Relaxed structures: Pbam Bi2Al4O9(001) on I4/mmm Sr3Ti2O7(001)

1 cell of Bi2Al4O9(001) on 4 of Sr3Ti2O7(001), with [010] along [010]; the film is strained by +1.3% and −3.8% in the plane and +1.0% along its normal. The learned potential PET-MAD placed the film on the substrate, for up to three pairs of terminations. DFT then relaxed up to 6 Å on each side of the interface, with the rest of the substrate held and the rest of the film rigid, and the same atoms of each slab alone.

The interface (32 Al, 16 Bi, 128 O, 24 Sr and 16 Ti atoms), relaxed in r2SCAN+rVV10:
216
Lattice="7.7921 0 0 0 7.7921 0 0 0 56" pbc="T T F"
O 3.892 3.893 6.562
O 7.788 3.893 6.562
O 3.892 7.789 6.562
O 7.788 7.789 6.562
Sr 1.956 1.951 6.762
Sr 5.852 1.951 6.762
Sr 1.956 5.848 6.762
Sr 5.852 5.848 6.762
Ti 0.005 0.002 8.471
Ti 3.901 0.002 8.471
O 3.895 1.946 8.511
O 7.791 1.946 8.511
Ti 0.005 3.898 8.471
O 1.947 3.894 8.511
Ti 3.901 3.898 8.471
O 5.843 3.894 8.511
O 3.895 5.842 8.511
O 7.791 5.842 8.511
O 1.947 7.79 8.511
O 5.843 7.79 8.511
Sr 1.953 1.949 10.493
Sr 5.849 1.949 10.493
O 3.894 3.894 10.479
O 7.79 3.894 10.479
Sr 1.953 5.845 10.493
Sr 5.849 5.845 10.493
O 3.894 7.79 10.479
O 7.79 7.79 10.479
Ti 0 0 12.448
O 1.948 0 12.418
Ti 3.896 0 12.448
O 5.844 0 12.418
O 0 1.948 12.418
O 3.896 1.948 12.418
Ti 0 3.896 12.448
O 1.948 3.896 12.418
Ti 3.896 3.896 12.448
O 5.844 3.896 12.418
O 0 5.844 12.418
O 3.896 5.844 12.418
Sr 1.948 1.948 14.216
Sr 5.844 1.948 14.216
Sr 1.948 5.844 14.216
Sr 5.844 5.844 14.216
O 0 0 14.405
O 3.896 0 14.405
O 0 3.896 14.405
O 3.896 3.896 14.405
O 1.948 1.948 16.691
O 5.844 1.948 16.691
O 1.948 5.844 16.691
O 5.844 5.844 16.691
Sr 0 0 16.88
Sr 3.896 0 16.88
Sr 0 3.896 16.88
Sr 3.896 3.896 16.88
Ti 1.948 1.948 18.648
Ti 5.844 1.948 18.648
Ti 1.948 5.844 18.648
Ti 5.844 5.844 18.648
O 1.948 0 18.677
O 5.844 0 18.677
O 0 1.948 18.677
O 3.896 1.948 18.677
O 1.948 3.896 18.677
O 5.844 3.896 18.677
O 0 5.844 18.677
O 3.896 5.844 18.677
Sr 0.023 0.027 20.627
Sr 3.887 0.009 20.627
O 1.918 1.949 20.634
O 5.869 1.942 20.611
Sr 0.019 3.877 20.615
Sr 3.89 3.89 20.62
O 5.776 5.84 20.639
O 1.992 5.866 20.61
O 3.888 1.932 22.516
Ti 5.874 5.859 22.529
O 7.773 5.854 22.465
O 1.949 0.03 22.615
O 0.013 1.943 22.634
Ti 1.987 1.956 22.602
O 1.977 3.9 22.568
O 5.831 3.909 22.599
O 5.855 7.769 22.595
Ti 5.841 1.927 22.653
Ti 1.956 5.869 22.651
O 3.912 5.877 22.701
Sr 0.001 3.919 24.267
Sr 3.941 3.911 24.349
Sr 0.048 0.05 24.435
O 5.732 1.878 24.489
O 1.76 5.883 24.473
Sr 3.938 7.739 24.507
O 2.038 2.004 24.627
O 5.999 5.862 24.66
O 3.848 5.195 26.514
O 7.718 3.28 26.581
Bi 5.93 5.36 26.898
Bi 1.991 3.032 26.951
O 0.911 1.369 27.891
O 5.482 3.307 27.888
O 1.647 5.055 27.946
O 4.828 7.072 27.877
Al 7.09 2.448 28.082
Al 3.246 5.968 28.071
Al 1.894 0.999 29.331
O 6.398 1.268 29.315
O 3.11 2.273 29.32
Al 4.484 3.356 29.349
O 2.508 7.153 29.299
Al 5.799 7.415 29.331
Al 0.595 5.067 29.373
O 7.07 6.207 29.44
O 7.788 3.404 29.471
O 3.947 5.037 29.47
O 0.897 1.187 30.788
Al 7.109 2.246 30.766
O 5.453 3.194 30.838
O 1.589 5.205 30.844
Al 3.22 6.178 30.762
O 4.78 7.253 30.784
O 6.538 1.172 32.246
O 7.677 3.33 32.245
Bi 2.001 3.607 32.215
Bi 5.894 4.818 32.19
O 2.64 7.255 32.243
Bi 4.409 0.97 32.275
O 3.782 5.097 32.251
Bi 0.509 7.451 32.264
O 0.923 1.243 33.668
Al 7.115 2.267 33.736
O 5.516 3.292 33.668
O 1.601 5.157 33.657
Al 3.219 6.164 33.735
O 4.835 7.171 33.657
Al 1.951 1.083 35.106
O 6.388 1.224 35.107
O 3.222 2.266 35.106
O 0.05 3.311 35.107
Al 4.489 3.452 35.106
Al 0.588 4.981 35.105
O 3.916 5.109 35.104
O 7.11 6.16 35.102
O 2.517 7.215 35.106
Al 5.849 7.347 35.104
O 0.924 1.242 36.545
Al 7.115 2.265 36.478
O 5.514 3.292 36.545
Al 3.22 6.162 36.475
O 1.601 5.157 36.553
O 4.836 7.17 36.552
Bi 4.428 0.947 37.97
O 6.551 1.191 37.974
O 7.682 3.338 37.972
Bi 2.01 3.588 37.972
Bi 5.901 4.852 37.972
O 3.781 5.081 37.972
O 2.658 7.247 37.969
Bi 0.54 7.472 37.973
O 0.923 1.243 39.401
O 5.516 3.292 39.401
O 1.601 5.157 39.39
O 4.835 7.171 39.39
Al 7.115 2.267 39.468
Al 3.219 6.164 39.467
Al 1.951 1.083 40.839
O 6.388 1.224 40.839
O 3.222 2.266 40.838
O 0.05 3.311 40.84
Al 4.489 3.452 40.838
Al 0.588 4.981 40.838
O 3.916 5.109 40.836
O 7.11 6.16 40.834
O 2.517 7.215 40.838
Al 5.849 7.347 40.837
Al 7.115 2.265 42.21
Al 3.22 6.162 42.207
O 0.924 1.242 42.277
O 5.514 3.292 42.277
O 1.601 5.157 42.285
O 4.836 7.17 42.285
Bi 4.428 0.947 43.702
O 6.551 1.191 43.706
O 7.682 3.338 43.705
Bi 2.01 3.588 43.704
Bi 5.901 4.852 43.704
O 3.781 5.081 43.705
O 2.658 7.247 43.702
Bi 0.54 7.472 43.706
O 0.956 1.304 45.072
O 4.846 7.125 45.073
Al 7.124 2.271 45.175
O 5.545 3.338 45.191
O 1.648 5.097 45.192
Al 3.226 6.16 45.179
O 6.485 1.105 46.444
O 3.187 2.361 46.442
O 7.076 6.064 46.431
O 2.585 7.324 46.446
Al 1.958 1.162 46.519
Al 5.855 7.27 46.516
Al 4.49 3.487 46.633
Al 0.59 4.944 46.634
O 0.052 3.259 46.699
O 3.941 5.17 46.7
Al 7.118 2.042 47.858
Al 3.221 6.389 47.86
O 0.959 1.099 48.001
O 5.414 2.927 48.043
O 1.509 5.512 48.046
O 4.852 7.334 47.994
Bi 4.633 1.277 49.244
Bi 0.744 7.161 49.256
O 6.691 1.228 49.435
O 2.801 7.201 49.438

The strained slab of Pbam Bi2Al4O9(001) alone (32 Al, 16 Bi and 72 O atoms), relaxed in r2SCAN+rVV10:
120
Lattice="7.7921 0 0 0 7.7921 0 0 0 36" pbc="T T F"
O 7.527 3.348 6.538
O 3.632 5.129 6.539
Bi 1.798 3.29 6.733
Bi 5.695 5.188 6.736
O 1.016 1.631 7.919
O 4.909 6.849 7.918
O 5.47 3.455 7.983
O 1.575 5.022 7.981
Al 7.105 2.515 8.113
Al 3.209 5.963 8.113
Al 1.932 1.071 9.342
O 6.38 1.294 9.263
O 2.482 7.183 9.264
Al 5.827 7.407 9.34
O 3.22 2.215 9.545
Al 4.464 3.396 9.457
O 7.745 3.445 9.528
O 3.85 5.033 9.528
Al 0.568 5.081 9.454
O 7.115 6.262 9.539
O 0.869 1.198 10.774
Al 7.102 2.268 10.793
Al 3.206 6.209 10.793
O 4.765 7.281 10.773
O 5.475 3.239 10.898
O 1.58 5.237 10.895
Bi 4.401 0.997 12.277
O 6.536 1.191 12.253
O 7.681 3.349 12.278
Bi 2.005 3.622 12.255
Bi 5.904 4.859 12.252
O 3.784 5.125 12.278
O 2.64 7.287 12.253
Bi 0.502 7.476 12.273
O 0.922 1.266 13.691
O 5.515 3.315 13.691
O 1.6 5.179 13.68
O 4.834 7.194 13.68
Al 7.114 2.289 13.759
Al 3.218 6.187 13.758
Al 1.95 1.106 15.129
O 6.386 1.247 15.13
O 3.22 2.288 15.129
O 0.049 3.333 15.13
Al 4.487 3.474 15.129
Al 0.586 5.003 15.128
O 3.915 5.131 15.127
O 7.109 6.182 15.125
O 2.515 7.237 15.129
Al 5.848 7.369 15.127
Al 7.114 2.288 16.501
Al 3.218 6.185 16.498
O 0.923 1.264 16.568
O 5.513 3.314 16.568
O 1.6 5.179 16.576
O 4.835 7.192 16.575
Bi 4.427 0.969 17.993
O 6.549 1.214 17.997
O 7.681 3.361 17.995
Bi 2.009 3.61 17.995
Bi 5.9 4.875 17.995
O 3.78 5.103 17.995
O 2.657 7.269 17.992
Bi 0.539 7.494 17.996
O 0.922 1.266 19.424
O 5.515 3.315 19.424
O 1.6 5.179 19.413
O 4.834 7.194 19.413
Al 7.114 2.289 19.491
Al 3.218 6.187 19.49
Al 1.95 1.106 20.861
O 6.386 1.247 20.862
O 3.22 2.288 20.861
O 0.049 3.333 20.863
Al 4.487 3.474 20.861
Al 0.586 5.003 20.861
O 3.915 5.131 20.859
O 7.109 6.182 20.857
O 2.515 7.237 20.861
Al 5.848 7.369 20.86
Al 7.114 2.288 22.233
Al 3.218 6.185 22.23
O 0.923 1.264 22.3
O 5.513 3.314 22.3
O 1.6 5.179 22.308
O 4.835 7.192 22.308
Bi 4.427 0.969 23.725
O 6.549 1.214 23.729
O 7.681 3.361 23.728
Bi 2.009 3.61 23.727
Bi 5.9 4.875 23.727
O 3.78 5.103 23.728
O 2.657 7.269 23.725
Bi 0.539 7.494 23.729
O 0.955 1.327 25.095
O 4.845 7.147 25.096
Al 7.123 2.293 25.198
O 5.544 3.36 25.214
O 1.647 5.12 25.215
Al 3.225 6.182 25.202
O 6.484 1.128 26.467
Al 1.957 1.184 26.542
O 3.185 2.384 26.465
O 7.075 6.087 26.454
O 2.584 7.347 26.469
Al 5.854 7.292 26.539
O 0.051 3.281 26.722
Al 4.489 3.51 26.656
Al 0.589 4.967 26.657
O 3.94 5.192 26.723
Al 7.117 2.064 27.881
Al 3.22 6.411 27.883
O 0.958 1.122 28.024
O 4.851 7.357 28.017
O 5.413 2.949 28.066
O 1.508 5.534 28.069
Bi 4.631 1.299 29.267
Bi 0.743 7.184 29.279
O 6.69 1.25 29.459
O 2.8 7.224 29.461
